Relaxed crystal structures

V4SiTe4S4 (F-43m), relaxed in r2SCAN:
{"group": "F-43m", "cell": {"a": 10.699}, "sites": [["V", "16e", 0.4022, 0.4022, 0.4022], ["Si", "4a", 0, 0, 0], ["Te", "16e", 0.1349, 0.1349, 0.1349], ["S", "16e", 0.6168, 0.6168, 0.6168]]}

V4SiTe4Se4 (F-43m), relaxed in r2SCAN:
{"group": "F-43m", "cell": {"a": 10.879}, "sites": [["V", "16e", 0.3962, 0.3962, 0.3962], ["Si", "4a", 0, 0, 0], ["Te", "16e", 0.135, 0.135, 0.135], ["Se", "16e", 0.622, 0.622, 0.622]]}

GeV4Se4S4 (F-43m), relaxed in r2SCAN:
{"group": "F-43m", "cell": {"a": 10.149}, "sites": [["V", "16e", 0.3968, 0.3968, 0.3968], ["Ge", "4a", 0, 0, 0], ["Se", "16e", 0.1358, 0.1358, 0.1358], ["S", "16e", 0.6225, 0.6225, 0.6225]]}

GeV4Te4S4 (F-43m), relaxed in r2SCAN:
{"group": "F-43m", "cell": {"a": 10.773}, "sites": [["Ge", "4a", 0, 0, 0], ["V", "16e", 0.402, 0.402, 0.402], ["Te", "16e", 0.1372, 0.1372, 0.1372], ["S", "16e", 0.6158, 0.6158, 0.6158]]}

V4SiSe4S4 (F-43m), relaxed in r2SCAN:
{"group": "F-43m", "cell": {"a": 10.074}, "sites": [["V", "16e", 0.3971, 0.3971, 0.3971], ["Si", "4a", 0, 0, 0], ["Se", "16e", 0.1323, 0.1323, 0.1323], ["S", "16e", 0.6234, 0.6234, 0.6234]]}

GeV4S8 (F-43m), relaxed in r2SCAN:
{"group": "F-43m", "cell": {"a": 9.794}, "sites": [["V", "16e", 0.3925, 0.3925, 0.3925], ["Ge", "4a", 0, 0, 0], ["S", "16e", 0.134, 0.134, 0.134], ["S", "16e", 0.626, 0.626, 0.626]]}

GeV4S8 (F-43m), relaxed in HSEsol:
{"group": "F-43m", "cell": {"a": 9.697}, "sites": [["V", "16e", 0.3913, 0.3913, 0.3913], ["Ge", "4a", 0, 0, 0], ["S", "16e", 0.134, 0.134, 0.134], ["S", "16e", 0.6269, 0.6269, 0.6269]]}
